Relaxed point defects in In3Ga4Al5As12 (I-4)

Each is one defect in a periodic cell, named by the atoms that it adds and removes. Nearby atoms may have rearranged, and its site needn't be the most stable one. Unless it was free, the lattice is the bulk crystal's, which may come from another functional.

One interstitial Ga atom (Al20As48Ga17In12, charge +2, atomic moments summing to 0.6 μB), relaxed in r2SCAN:
97
Lattice="0 11.5582 0 11.5582 5.7791 0 2.8896 -2.8896 -17.3208" pbc="T T T"
As 4.38 -1.361 -15.845
As 7.138 1.386 -15.835
As 4.41 4.411 -15.82
As 10.199 4.393 -15.835
As 7.131 7.123 -15.842
As 12.955 7.137 -15.843
As 10.206 10.212 -15.84
As 12.926 12.925 -15.821
Ga 8.668 8.667 -14.534
Al 2.889 -0.002 -14.433
Ga 5.779 2.891 -14.439
Ga 11.556 2.885 -14.439
Al 8.67 5.681 -14.426
Al 2.889 5.778 -14.447
Ga 5.658 8.67 -14.428
Ga 11.68 8.666 -14.427
Al 8.665 11.655 -14.426
As 4.241 1.532 -13.067
As 13.096 4.242 -13.067
As 7.283 4.24 -13.029
As 10.081 7.248 -12.995
As 4.235 7.269 -13.023
As 7.257 10.086 -12.995
As 13.102 10.067 -13.021
As 10.054 13.093 -13.029
Al 2.898 2.894 -11.533
Al 8.668 2.887 -11.533
In 5.775 5.767 -11.522
Al 2.88 8.66 -11.533
Al 8.669 8.667 -11.455
In 11.56 11.566 -11.52
In 5.679 0.094 -11.437
In 11.659 5.681 -11.437
As 7.314 1.529 -10.018
As 10.023 4.246 -10.019
As 4.257 4.258 -10.031
As 7.284 7.283 -10.022
As 13.101 7.311 -10.019
As 4.236 10.022 -10.02
As 10.053 10.05 -10.019
As 13.077 13.079 -10.03
Al 2.888 5.779 -8.652
Al 2.888 -0.003 -8.627
Ga 5.778 2.898 -8.634
Al 8.668 5.781 -8.64
Ga 5.778 8.668 -8.633
Ga 11.561 8.665 -8.632
Al 8.667 11.553 -8.637
Ga 11.556 14.436 -8.63
As 4.411 1.368 -7.268
As 1.377 4.412 -7.272
As 7.155 4.413 -7.268
As 4.401 7.146 -7.275
As 10.183 7.146 -7.272
As 1.367 10.187 -7.264
As 7.152 10.188 -7.268
As 10.181 12.919 -7.262
In 2.885 2.886 -5.776
In 8.667 2.89 -5.772
Al 5.776 5.781 -5.783
Al 11.551 5.778 -5.773
In 2.889 8.665 -5.774
In 8.673 8.67 -5.773
Al 5.78 11.557 -5.774
Al 11.563 11.554 -5.774
As 1.361 1.368 -4.281
As 4.404 4.416 -4.289
As 10.179 4.415 -4.276
As 1.377 7.14 -4.278
As 7.151 7.143 -4.288
As 4.404 10.194 -4.278
As 10.195 10.187 -4.279
As 7.152 12.92 -4.276
Ga 5.78 2.899 -2.926
Al 2.889 5.767 -2.903
Al 8.667 5.789 -2.904
Ga 5.774 8.66 -2.925
Ga 11.557 8.667 -2.893
Al 2.877 11.557 -2.917
Al 8.681 11.556 -2.916
Ga 11.554 14.443 -2.923
As 1.519 4.261 -1.514
As 7.28 4.277 -1.532
As 4.275 7.281 -1.532
As 10.04 7.292 -1.513
As 7.332 10.002 -1.546
As 1.497 10.051 -1.534
As 4.225 13.112 -1.548
As 10.057 13.059 -1.527
In 5.781 11.559 -0.2
Ga 2.821 8.603 -0.106
Ga 8.733 14.514 -0.104
Ga 2.878 2.899 -0.008
In 0.019 5.782 -0.019
In 5.778 5.779 -0.014
In 11.542 5.77 -0.021
Ga 8.681 8.656 -0.009

One interstitial Al atom (Al21As48Ga16In12, charge +3), relaxed in r2SCAN:
97
Lattice="0 11.5582 0 11.5582 5.7791 0 2.8896 -2.8896 -17.3208" pbc="T T T"
As 4.376 -1.365 -15.851
As 7.137 1.384 -15.838
As 4.426 4.423 -15.815
As 10.2 4.394 -15.838
As 12.961 7.141 -15.849
As 7.166 7.157 -15.8
As 10.172 10.177 -15.798
As 12.91 12.911 -15.815
Al 2.889 5.778 -14.45
Al 8.665 8.668 -14.524
Al 2.89 -0.002 -14.436
Ga 5.791 2.894 -14.44
Ga 11.546 2.883 -14.441
Al 8.673 5.659 -14.42
Ga 5.635 8.67 -14.429
Ga 11.704 8.665 -14.426
Al 8.663 11.676 -14.422
As 4.255 1.526 -13.078
As 13.083 4.25 -13.076
As 7.279 4.243 -13.022
As 4.231 7.268 -13.023
As 10.049 7.281 -13.029
As 7.286 10.054 -13.028
As 13.107 10.067 -13.021
As 10.059 13.09 -13.023
Al 2.909 2.89 -11.539
Al 8.668 2.886 -11.536
In 5.769 5.768 -11.514
Al 2.872 8.666 -11.538
In 11.568 11.565 -11.512
In 5.672 0.11 -11.419
In 11.664 5.665 -11.419
Al 8.668 8.667 -11.435
As 7.324 1.525 -10.019
As 10.012 4.249 -10.021
As 4.255 4.255 -10.03
As 7.28 7.281 -10.02
As 13.094 7.319 -10.032
As 4.244 10.016 -10.03
As 10.056 10.051 -10.019
As 13.08 13.083 -10.031
Al 2.887 5.779 -8.651
Al 2.888 -0.001 -8.636
Ga 5.777 2.896 -8.634
Al 8.665 5.783 -8.633
Ga 5.78 8.668 -8.624
Ga 11.559 8.665 -8.625
Al 8.67 11.55 -8.631
Ga 11.558 14.439 -8.631
As 4.406 1.369 -7.273
As 1.375 4.415 -7.274
As 7.155 4.408 -7.267
As 4.401 7.144 -7.274
As 10.184 7.145 -7.271
As 1.371 10.188 -7.268
As 7.153 10.188 -7.266
As 10.182 12.924 -7.264
In 2.883 2.888 -5.778
Al 5.776 5.779 -5.783
Al 11.555 5.778 -5.774
In 2.887 8.663 -5.774
In 8.672 8.667 -5.771
Al 5.776 11.558 -5.778
Al 11.561 11.556 -5.774
In 8.671 14.449 -5.768
As 1.363 1.371 -4.279
As 4.401 4.417 -4.289
As 10.184 4.416 -4.272
As 1.373 7.14 -4.273
As 7.153 7.138 -4.285
As 4.403 10.195 -4.281
As 10.193 10.186 -4.278
As 7.15 12.92 -4.279
Ga 5.774 2.895 -2.936
Al 2.887 5.77 -2.903
Al 8.67 5.785 -2.901
Ga 5.778 8.664 -2.936
Ga 11.556 8.668 -2.895
Al 2.878 11.558 -2.922
Al 8.677 11.556 -2.922
Ga 11.555 14.444 -2.918
As 1.518 4.262 -1.513
As 7.268 4.272 -1.533
As 4.288 7.284 -1.532
As 10.04 7.293 -1.512
As 7.337 9.997 -1.547
As 1.501 10.059 -1.524
As 4.22 13.114 -1.546
As 10.052 13.053 -1.52
In 5.782 11.558 -0.228
Ga 2.821 8.593 -0.123
Ga 8.734 14.523 -0.122
Ga 2.874 2.9 -0.012
In 0.03 5.789 -0.019
In 5.779 5.778 -0.012
In 11.527 5.764 -0.02
Ga 8.685 8.656 -0.011

One interstitial In atom (Al20As48Ga16In13, charge +3), loosely relaxed in r2SCAN:
97
Lattice="0 11.5582 0 11.5582 5.7791 0 2.8896 -2.8896 -17.3208" pbc="T T T"
As 4.393 -1.358 -15.859
As 7.133 1.384 -15.874
As 4.413 4.401 -15.853
As 10.18 4.405 -15.852
As 7.173 7.138 -15.853
As 12.936 7.142 -15.852
As 10.212 10.158 -15.872
As 12.96 12.901 -15.858
Ga 11.718 2.996 -14.583
Ga 5.642 8.551 -14.583
Al 8.672 11.551 -14.609
Al 2.887 0.01 -14.469
Ga 5.785 2.895 -14.485
Al 2.906 5.754 -14.47
Al 8.675 5.77 -14.456
Ga 11.557 8.642 -14.485
As 4.241 1.552 -13.106
As 7.283 4.272 -13.088
As 4.238 7.266 -13.052
As 10.059 7.27 -13.085
As 7.276 9.99 -13.113
As 13.107 9.986 -13.11
As 10.073 13.12 -13.128
As 13.112 4.281 -13.047
In 5.588 -0.01 -11.556
Al 2.895 2.881 -11.554
Al 8.67 3.016 -11.555
In 5.785 5.771 -11.56
In 11.558 5.772 -11.557
Al 8.671 8.528 -11.551
Al 2.897 8.663 -11.561
In 8.691 11.554 -11.551
In 11.766 11.55 -11.564
As 4.235 4.28 -10.067
As 13.113 7.261 -10.066
As 7.266 1.556 -9.995
As 10.064 4.271 -10.027
As 7.282 7.264 -10.028
As 4.243 9.988 -10.006
As 10.078 9.976 -9.99
As 13.105 13.112 -10.011
Al 8.674 5.77 -8.657
Al 2.886 -0.027 -8.642
Al 2.903 5.789 -8.645
Ga 5.789 8.642 -8.629
Ga 11.562 14.454 -8.627
Ga 5.632 3.001 -8.526
Ga 11.719 8.544 -8.527
Al 8.672 11.549 -8.504
As 4.386 1.347 -7.251
As 1.402 4.421 -7.252
As 7.172 4.407 -7.255
As 4.41 7.141 -7.262
As 10.175 7.136 -7.26
As 1.379 10.18 -7.26
As 7.136 10.159 -7.238
As 10.21 12.94 -7.238
Al 5.782 5.781 -5.758
Al 11.561 5.761 -5.76
In 2.892 8.657 -5.751
In 2.893 2.885 -5.717
In 8.68 8.664 -5.731
Al 11.564 11.547 -5.744
Al 5.78 11.551 -5.745
In 8.669 14.437 -5.728
As 1.364 1.351 -4.267
As 4.424 4.412 -4.262
As 10.192 4.407 -4.263
As 1.381 7.134 -4.266
As 7.158 7.134 -4.267
As 4.408 10.181 -4.27
As 10.192 10.189 -4.261
As 7.153 12.91 -4.261
Ga 5.786 2.881 -2.889
Al 2.895 5.772 -2.886
Al 8.676 5.772 -2.889
Ga 5.784 8.662 -2.895
Ga 11.559 8.661 -2.89
Al 2.893 11.548 -2.896
Al 8.675 11.55 -2.881
Ga 11.567 14.438 -2.894
As 1.516 4.255 -1.523
As 7.308 4.251 -1.522
As 4.272 7.29 -1.518
As 10.04 7.293 -1.517
As 1.531 10.028 -1.522
As 7.3 10.029 -1.518
As 4.261 13.07 -1.526
As 10.053 13.068 -1.518
In 0.009 -0.01 -0.059
Ga 2.89 2.883 -0.052
In 5.779 11.554 -0.053
In 0.006 5.771 -0.033
In 5.793 5.767 -0.049
Ga 2.895 8.654 -0.034
Ga 8.676 8.668 -0.031
Ga 8.677 14.44 -0.046

One interstitial In atom (Al20As48Ga16In13, charge +1), relaxed in r2SCAN:
97
Lattice="0 11.5582 0 11.5582 5.7791 0 2.8896 -2.8896 -17.3208" pbc="T T T"
As 7.13 1.379 -15.878
As 10.175 4.452 -15.873
As 4.41 -1.383 -15.84
As 4.405 4.409 -15.83
As 12.942 7.141 -15.835
As 7.152 7.156 -15.828
As 10.175 10.188 -15.833
As 12.927 12.933 -15.833
Al 2.892 -0.022 -14.471
Ga 5.802 2.904 -14.476
Ga 11.571 2.961 -14.53
Al 2.899 5.794 -14.465
Al 8.667 5.792 -14.454
Ga 5.778 8.665 -14.451
Ga 11.547 8.652 -14.481
Al 8.609 11.545 -14.512
As 9.862 1.696 -13.248
As 4.32 1.464 -13.116
As 7.271 4.304 -13.071
As 13.079 4.261 -13.073
As 4.245 7.308 -13.063
As 10.047 7.292 -13.067
As 7.316 10.026 -13.069
As 13.077 10.033 -13.108
In 11.368 11.803 -11.827
Al 3.003 2.792 -11.6
Al 8.607 2.943 -11.55
In 5.778 5.815 -11.562
In 11.542 5.751 -11.574
Al 2.895 8.686 -11.566
Al 8.68 8.655 -11.571
In 5.807 11.526 -11.553
As 7.327 1.49 -10.06
As 10.019 4.261 -10.052
As 10.028 10.069 -10.071
In 12.896 10.153 -10.138
As 13.062 13.117 -10.054
As 4.363 4.228 -10.018
As 13.097 7.203 -10.033
As 7.318 7.302 -10.043
As 4.277 10.024 -10.048
Al 8.629 5.741 -8.664
Ga 5.824 8.693 -8.66
Al 2.925 -0.05 -8.626
Ga 5.849 2.847 -8.63
Al 3.007 5.839 -8.561
Al 8.689 11.576 -8.646
Ga 11.543 14.474 -8.646
Ga 11.453 8.502 -8.478
As 4.426 1.35 -7.271
As 1.38 10.178 -7.253
As 7.18 10.2 -7.271
As 10.2 12.934 -7.265
As 1.403 4.393 -7.183
As 7.163 4.394 -7.245
As 10.073 7.035 -7.156
As 4.478 7.213 -7.212
Al 5.792 11.552 -5.764
In 2.937 2.843 -5.718
Al 11.572 5.73 -5.722
Al 5.805 5.77 -5.742
In 2.889 8.683 -5.722
In 8.626 8.68 -5.711
Al 11.55 11.57 -5.742
In 8.688 14.444 -5.742
As 1.369 1.351 -4.254
As 4.424 4.411 -4.252
As 1.377 7.141 -4.253
As 4.419 10.203 -4.253
As 10.181 10.192 -4.259
As 7.158 12.922 -4.269
As 10.199 4.386 -4.229
As 7.144 7.135 -4.225
Ga 5.796 2.884 -2.876
Al 2.893 5.772 -2.879
Al 8.682 5.773 -2.867
Ga 5.769 8.67 -2.865
Ga 11.551 8.664 -2.886
Al 2.895 11.556 -2.871
Al 8.667 11.564 -2.88
Ga 11.569 14.432 -2.852
As 1.506 4.26 -1.519
As 7.309 4.257 -1.5
As 4.253 7.295 -1.501
As 10.046 7.295 -1.5
As 1.528 10.036 -1.496
As 7.291 10.056 -1.511
As 4.262 13.081 -1.507
As 10.042 13.064 -1.49
Ga 2.867 2.89 -0.032
In 0.006 5.772 -0.005
In 5.787 5.781 -0.027
Ga 2.896 8.669 0
Ga 8.673 8.694 -0.033
In 0.006 11.551 -0.013
In 5.77 11.561 -0.012
Ga 8.668 14.441 -0.005

One interstitial In atom (Al20As48Ga16In13, charge +2, atomic moments summing to 0.6 μB), relaxed in r2SCAN:
97
Lattice="0 11.5582 0 11.5582 5.7791 0 2.8896 -2.8896 -17.3208" pbc="T T T"
As 7.137 1.379 -15.877
As 10.175 4.443 -15.868
As 4.413 -1.384 -15.843
As 4.399 4.409 -15.829
As 12.943 7.145 -15.828
As 7.153 7.155 -15.834
As 10.186 10.186 -15.827
As 12.929 12.926 -15.83
Al 2.888 -0.031 -14.476
Ga 5.807 2.909 -14.487
Ga 11.581 2.956 -14.528
Al 2.906 5.799 -14.457
Al 8.66 5.784 -14.462
Ga 11.537 8.639 -14.472
Ga 5.79 8.671 -14.462
Al 8.613 11.539 -14.512
As 9.871 1.689 -13.235
As 4.334 1.45 -13.134
As 7.274 4.295 -13.066
As 13.082 4.256 -13.063
As 4.254 7.316 -13.073
As 10.037 7.284 -13.071
As 7.319 10.028 -13.066
As 13.079 10.03 -13.073
In 11.365 11.794 -11.82
Al 3.024 2.77 -11.63
In 5.779 5.828 -11.579
In 11.533 5.753 -11.588
Al 8.678 8.646 -11.58
Al 2.905 8.675 -11.573
In 5.807 11.522 -11.552
Al 8.609 2.943 -11.54
As 7.309 1.503 -10.055
As 10.034 4.256 -10.051
As 4.264 10.029 -10.05
As 10.036 10.053 -10.059
In 12.894 10.145 -10.127
As 4.319 4.247 -10.036
As 13.09 7.231 -10.047
As 7.315 7.303 -10.045
As 13.074 13.087 -10.048
Al 8.631 5.737 -8.672
Ga 5.821 8.7 -8.666
Al 2.926 -0.037 -8.625
Ga 5.815 2.846 -8.62
Al 8.683 11.589 -8.639
Ga 11.536 14.456 -8.634
Al 3.028 5.867 -8.535
Ga 11.44 8.491 -8.472
As 4.421 1.347 -7.263
As 7.149 4.394 -7.259
As 1.378 10.181 -7.27
As 7.181 10.202 -7.276
As 10.189 12.937 -7.259
As 1.399 4.396 -7.209
As 10.071 7.035 -7.153
As 4.489 7.229 -7.196
Al 5.799 11.55 -5.759
In 2.94 2.843 -5.715
Al 11.577 5.728 -5.722
Al 5.81 5.768 -5.735
In 2.882 8.696 -5.718
In 8.625 8.69 -5.705
Al 11.543 11.578 -5.745
In 8.674 14.452 -5.74
As 1.37 1.356 -4.257
As 4.422 4.414 -4.253
As 1.378 7.14 -4.26
As 4.422 10.204 -4.253
As 10.19 10.192 -4.26
As 7.158 12.923 -4.266
As 10.195 4.392 -4.235
As 7.149 7.136 -4.225
Ga 5.792 2.882 -2.874
Al 2.893 5.775 -2.878
Al 8.685 5.778 -2.862
Ga 5.767 8.667 -2.864
Ga 11.553 8.664 -2.88
Al 2.9 11.56 -2.87
Al 8.672 11.565 -2.88
Ga 11.565 14.432 -2.859
As 1.508 4.262 -1.518
As 7.31 4.256 -1.504
As 4.251 7.296 -1.498
As 10.048 7.298 -1.492
As 1.526 10.036 -1.505
As 7.296 10.052 -1.515
As 4.265 13.081 -1.501
As 10.044 13.066 -1.492
Ga 2.87 2.891 -0.031
In 0.005 5.772 -0.009
In 5.789 5.779 -0.032
Ga 2.888 8.673 -0.003
Ga 8.671 8.695 -0.027
In 0.009 11.546 -0.014
In 5.78 11.557 -0.014
Ga 8.669 14.44 -0.008

In in place of one As atom (Al20As47Ga16In13, charge -2), loosely relaxed in r2SCAN:
96
Lattice="0 11.5582 0 11.5582 5.7791 0 2.8896 -2.8896 -17.3208" pbc="T T T"
In 8.705 2.916 -17.306
In 2.896 8.676 -17.301
Ga 11.529 11.538 -17.317
As 7.17 1.414 -15.854
In 4.411 -1.305 -15.755
As 4.403 4.41 -15.824
As 10.254 4.404 -15.819
As 7.198 7.072 -15.804
As 12.883 7.215 -15.801
As 10.109 10.201 -15.833
As 12.912 12.88 -15.841
Ga 11.495 8.707 -14.455
Al 2.815 0.083 -14.37
Ga 5.778 2.886 -14.45
Ga 11.597 2.864 -14.442
Al 8.712 5.735 -14.444
Al 2.881 5.775 -14.435
Ga 5.813 8.627 -14.447
Al 8.626 11.579 -14.436
As 13.061 10.036 -13.053
As 10.029 13.08 -13.056
As 4.235 1.586 -13.003
As 7.309 4.251 -13.047
As 13.047 4.27 -13.005
As 4.273 7.247 -13.028
As 10.029 7.291 -13.043
As 7.349 10.012 -13.019
In 5.77 -0.015 -11.607
Al 2.901 8.655 -11.57
In 11.549 11.56 -11.561
Al 2.883 2.933 -11.513
Al 8.66 2.877 -11.545
In 5.77 5.748 -11.534
In 11.524 5.761 -11.524
Al 8.696 8.674 -11.522
As 7.286 1.495 -10.056
As 4.259 10.04 -10.063
As 13.083 13.073 -10.056
As 4.256 4.265 -9.991
As 10.002 4.252 -10.017
As 7.304 7.288 -10.045
As 13.074 7.292 -10.046
As 10.064 10.032 -10.021
Al 2.893 -0.002 -8.677
Ga 5.783 8.672 -8.679
Al 8.671 11.555 -8.672
Ga 11.565 14.444 -8.675
Ga 5.783 2.867 -8.647
Al 2.883 5.793 -8.646
Al 8.652 5.779 -8.644
Ga 11.576 8.661 -8.64
As 4.405 1.35 -7.268
As 1.387 4.403 -7.262
As 7.145 4.404 -7.265
As 10.18 7.144 -7.267
As 4.402 7.166 -7.283
As 1.368 10.202 -7.292
As 7.157 10.186 -7.286
As 10.194 12.921 -7.294
In 2.899 2.879 -5.753
Al 5.76 5.782 -5.787
Al 11.559 5.779 -5.769
In 2.893 8.697 -5.783
In 8.664 8.67 -5.765
Al 5.791 11.548 -5.775
Al 11.556 11.548 -5.786
In 8.699 14.453 -5.784
As 1.371 1.36 -4.267
As 4.419 4.412 -4.278
As 10.194 4.414 -4.269
As 7.129 7.144 -4.291
As 1.376 7.151 -4.323
As 4.412 10.199 -4.271
As 10.189 10.191 -4.278
As 7.191 12.916 -4.306
Ga 5.819 2.874 -2.916
Al 2.888 5.803 -2.925
Al 8.658 5.794 -2.901
Ga 5.779 8.671 -2.879
Ga 11.557 8.672 -2.872
Al 2.891 11.554 -2.868
Al 8.676 11.552 -2.883
Ga 11.575 14.427 -2.894
As 1.533 4.31 -1.562
As 4.294 13.102 -1.56
As 7.303 4.267 -1.517
As 4.267 7.287 -1.512
As 10.02 7.286 -1.537
As 1.503 10.019 -1.526
As 7.293 10.052 -1.499
As 10.041 13.068 -1.503
Ga 2.892 2.904 -0.057
In 0.012 5.762 0
Ga 2.892 8.67 -0.009
Ga 8.703 8.686 -0.01
In 5.721 11.547 -0.004

In in place of one As atom (Al20As47Ga16In13, charge -1, atomic moments summing to 0.6 μB), loosely relaxed in r2SCAN:
96
Lattice="0 11.5582 0 11.5582 5.7791 0 2.8896 -2.8896 -17.3208" pbc="T T T"
In 2.89 2.868 -17.306
In 8.648 2.855 -17.3
Ga 5.806 5.771 -17.315
Ga 11.549 5.788 -17.312
In 8.647 8.673 -17.311
Ga 11.576 11.578 -17.319
As 7.082 1.324 -15.849
As 4.404 4.408 -15.824
As 10.209 4.367 -15.821
As 7.214 7.084 -15.803
As 12.857 7.21 -15.797
As 10.148 10.236 -15.83
As 12.974 12.946 -15.828
In 4.432 -1.282 -15.696
Ga 5.756 2.873 -14.443
Ga 11.586 2.879 -14.429
Al 8.706 5.729 -14.433
Al 2.904 5.781 -14.422
Ga 5.826 8.594 -14.421
Ga 11.494 8.717 -14.439
Al 8.62 11.562 -14.432
Al 2.767 0.096 -14.344
As 7.302 4.235 -13.054
As 13.066 10.048 -13.054
As 10.022 13.076 -13.064
As 4.223 1.576 -12.994
As 13.031 4.27 -12.987
As 4.283 7.244 -13.006
As 10.027 7.29 -13.043
As 7.342 10.006 -13.011
In 5.768 -0.016 -11.588
Al 2.899 8.657 -11.56
In 11.546 11.564 -11.558
Al 2.877 2.936 -11.506
Al 8.66 2.876 -11.545
In 5.781 5.733 -11.521
In 11.517 5.776 -11.506
Al 8.693 8.663 -11.515
As 7.288 1.497 -10.054
As 4.255 10.039 -10.055
As 13.082 13.072 -10.053
As 4.257 4.26 -9.988
As 10 4.253 -10.019
As 7.304 7.283 -10.039
As 13.07 7.302 -10.036
As 10.062 10.033 -10.024
Al 2.892 0.003 -8.673
Ga 5.78 8.67 -8.677
Al 8.673 11.556 -8.673
Ga 11.564 14.448 -8.678
Ga 5.786 2.867 -8.642
Al 2.885 5.79 -8.645
Al 8.654 5.777 -8.638
Ga 11.573 8.669 -8.633
As 4.408 1.349 -7.266
As 1.387 4.41 -7.254
As 7.149 4.404 -7.26
As 10.182 7.145 -7.265
As 4.406 7.16 -7.281
As 1.367 10.203 -7.293
As 7.156 10.188 -7.293
As 10.195 12.928 -7.298
In 2.905 2.883 -5.761
Al 5.768 5.782 -5.781
Al 11.561 5.781 -5.771
In 2.894 8.693 -5.798
In 8.66 8.673 -5.778
Al 5.795 11.546 -5.779
Al 11.556 11.565 -5.787
In 8.703 14.454 -5.785
As 1.375 1.365 -4.271
As 4.421 4.414 -4.274
As 10.196 4.418 -4.263
As 7.145 7.144 -4.285
As 1.376 7.166 -4.315
As 4.427 10.178 -4.285
As 10.175 10.206 -4.295
As 7.195 12.915 -4.307
Ga 5.836 2.882 -2.93
Al 2.892 5.812 -2.93
Al 8.663 5.791 -2.893
Ga 5.79 8.664 -2.876
Ga 11.546 8.692 -2.914
Al 2.915 11.548 -2.91
Al 8.678 11.56 -2.88
Ga 11.571 14.437 -2.891
As 1.504 4.322 -1.587
As 4.323 13.071 -1.589
As 7.306 4.269 -1.509
As 4.27 7.281 -1.509
As 10.017 7.33 -1.538
As 1.555 10.015 -1.535
As 7.294 10.055 -1.499
As 10.052 13.074 -1.497
Ga 2.847 2.846 -0.19
In 0.02 0.017 -0.1

As in place of one Ga atom (Al45As109Ga35In27, charge +2), relaxed in r2SCAN:
216
Lattice="17.3373 0 0 0 17.3373 0 8.6687 8.6687 17.3208" pbc="T T T"
In 0 0.001 0.001
In 5.775 0.001 0
In 11.563 0.002 0
Ga 8.67 2.867 -0.001
Ga 14.453 2.886 0.006
Ga 2.862 8.671 0
Ga 14.476 8.669 0.001
Ga 2.887 14.454 0.006
Ga 8.668 14.473 0
In 11.6 5.744 0.053
In 5.738 11.595 0.053
As 1.518 1.521 1.502
As 7.293 1.518 1.503
As 13.078 1.516 1.501
As 10.048 4.236 1.499
As 4.262 4.265 1.507
As 15.827 4.258 1.5
As 1.511 7.296 1.504
As 7.277 7.28 1.507
As 13.105 7.294 1.503
As 4.232 10.047 1.503
As 15.825 10.046 1.504
As 10.057 10.065 1.508
As 1.511 13.083 1.5
As 7.287 13.106 1.5
As 13.074 13.077 1.507
As 4.26 15.825 1.501
As 10.044 15.823 1.503
As 15.819 15.818 1.501
Al 5.781 2.89 2.883
Al 11.573 2.874 2.898
Al 17.341 2.889 2.887
Ga 8.734 5.75 2.908
Ga 2.883 5.784 2.885
Ga 14.468 5.762 2.898
Al 11.586 8.609 2.902
Al 5.75 8.735 2.903
Al 17.336 8.671 2.887
Ga 2.869 11.577 2.898
Ga 8.6 11.593 2.91
Ga 14.453 11.559 2.885
Al 5.762 14.468 2.898
Al 11.555 14.453 2.883
Al 17.333 14.453 2.887
Ga 2.889 17.343 2.886
Ga 8.667 17.338 2.884
Ga 14.449 17.333 2.885
As 4.433 7.151 4.248
As 7.146 4.426 4.256
As 12.928 4.406 4.272
As 18.705 4.413 4.271
As 10.197 7.149 4.292
As 15.975 7.152 4.27
As 7.141 10.192 4.296
As 12.906 10.189 4.251
As 18.7 10.187 4.271
As 4.41 12.934 4.271
As 10.192 12.914 4.254
As 15.971 12.927 4.269
As 7.146 15.972 4.271
As 12.921 15.965 4.27
As 18.702 15.97 4.268
As 4.418 18.713 4.269
As 10.191 18.705 4.268
As 15.973 18.706 4.266
In 2.891 2.893 5.769
In 8.676 2.892 5.768
Al 5.784 5.788 5.778
Al 11.574 5.765 5.792
Al 17.34 5.783 5.779
In 2.895 8.677 5.766
In 8.669 8.669 5.797
In 14.442 8.663 5.766
Al 5.762 11.576 5.793
Al 11.554 11.554 5.777
Al 17.334 11.558 5.778
In 8.66 14.447 5.769
In 14.445 14.447 5.769
In 20.22 14.456 5.772
Al 5.781 17.344 5.777
Al 11.556 17.336 5.777
Al 17.337 17.339 5.773
In 14.455 20.222 5.772
As 4.414 4.411 7.27
As 10.19 4.404 7.278
As 15.971 4.408 7.273
As 7.145 7.152 7.283
As 12.928 7.155 7.281
As 18.713 7.159 7.271
As 4.409 10.184 7.28
As 10.193 10.187 7.281
As 15.963 10.182 7.27
As 7.147 12.935 7.28
As 12.924 12.929 7.272
As 18.703 12.933 7.274
As 4.411 15.968 7.272
As 10.189 15.958 7.271
As 15.969 15.963 7.27
As 7.149 18.72 7.273
As 12.927 18.71 7.273
As 18.706 18.714 7.271
Ga 8.672 5.779 8.666
Ga 14.453 5.779 8.662
Ga 20.23 5.787 8.658
Al 5.778 8.673 8.669
Al 11.559 8.667 8.669
Al 17.337 8.671 8.662
Ga 8.665 11.559 8.666
Ga 14.446 11.554 8.659
Ga 20.221 11.562 8.66
Al 11.554 14.444 8.66
Al 17.334 14.448 8.655
Al 5.773 14.454 8.662
Ga 8.669 17.339 8.659
Ga 14.447 17.335 8.652
Ga 20.227 17.342 8.652
Al 5.782 20.234 8.659
Al 11.564 20.225 8.662
Al 17.34 20.23 8.655
As 10.042 7.301 10.05
As 21.598 7.304 10.049
As 7.296 10.038 10.049
As 13.078 10.035 10.047
As 18.851 10.044 10.05
As 10.038 13.081 10.048
As 15.821 13.08 10.042
As 21.596 13.083 10.049
As 7.292 15.817 10.047
As 13.074 15.816 10.04
As 18.858 15.814 10.038
As 10.047 18.859 10.048
As 15.817 18.863 10.039
As 21.601 18.86 10.041
As 7.299 21.596 10.047
As 13.08 21.593 10.049
As 18.855 21.597 10.04
As 15.825 7.295 10.052
In 5.786 5.787 11.546
In 11.561 5.779 11.548
Al 8.668 8.669 11.55
Al 14.45 8.666 11.547
Al 20.224 8.673 11.547
In 11.553 11.553 11.544
In 23.115 11.561 11.549
Al 8.665 14.45 11.546
Al 14.432 14.434 11.532
Al 20.221 14.453 11.545
In 5.779 17.347 11.547
In 11.559 17.331 11.547
In 17.338 17.339 11.52
Al 8.671 20.226 11.546
Al 14.453 20.224 11.546
Al 20.242 20.243 11.532
In 17.331 11.564 11.552
In 17.345 23.112 11.552
As 13.072 13.078 13.05
As 10.038 15.816 13.05
As 15.818 15.813 13.027
As 18.857 18.864 13.029
As 10.043 21.591 13.049
As 21.603 21.597 13.049
As 7.298 7.305 13.054
As 13.077 7.302 13.052
As 18.853 7.306 13.052
As 10.04 10.034 13.051
As 15.822 10.033 13.05
As 21.597 10.037 13.05
As 7.295 13.084 13.051
As 18.855 13.101 13.07
As 21.588 15.814 13.061
As 7.3 18.86 13.05
As 13.088 18.862 13.064
As 15.82 21.575 13.07
Al 11.556 8.668 14.436
Al 17.337 8.67 14.436
Al 23.118 8.673 14.437
Ga 14.431 11.54 14.423
Ga 8.667 11.556 14.434
Ga 20.226 11.555 14.434
Al 11.54 14.433 14.424
Al 17.276 14.422 14.419
Al 23.121 14.451 14.438
Ga 8.67 17.34 14.434
Ga 14.413 17.274 14.409
Ga 20.262 17.403 14.409
Al 11.553 20.227 14.438
Al 23.134 20.243 14.424
Al 17.399 20.255 14.42
Ga 8.673 23.12 14.434
Ga 14.449 23.122 14.434
Ga 20.245 23.137 14.423
As 12.927 10.183 15.821
As 18.713 10.184 15.816
As 24.488 10.187 15.818
As 10.184 12.927 15.819
As 15.962 12.905 15.818
As 21.747 12.93 15.813
As 18.736 15.945 15.811
As 12.9 15.961 15.82
As 24.493 15.963 15.816
As 10.183 18.715 15.816
As 15.941 18.73 15.814
As 21.774 18.715 15.821
As 12.929 21.746 15.813
As 24.492 21.749 15.818
As 18.714 21.772 15.818
As 10.189 24.489 15.818
As 15.963 24.492 15.816
As 21.749 24.495 15.821
Ga 11.555 11.556 17.318
In 8.669 14.443 17.318
In 14.411 14.412 17.267
As 17.339 17.338 17.318
In 8.668 20.235 17.319
In 20.263 20.265 17.267
Ga 23.12 23.12 17.316
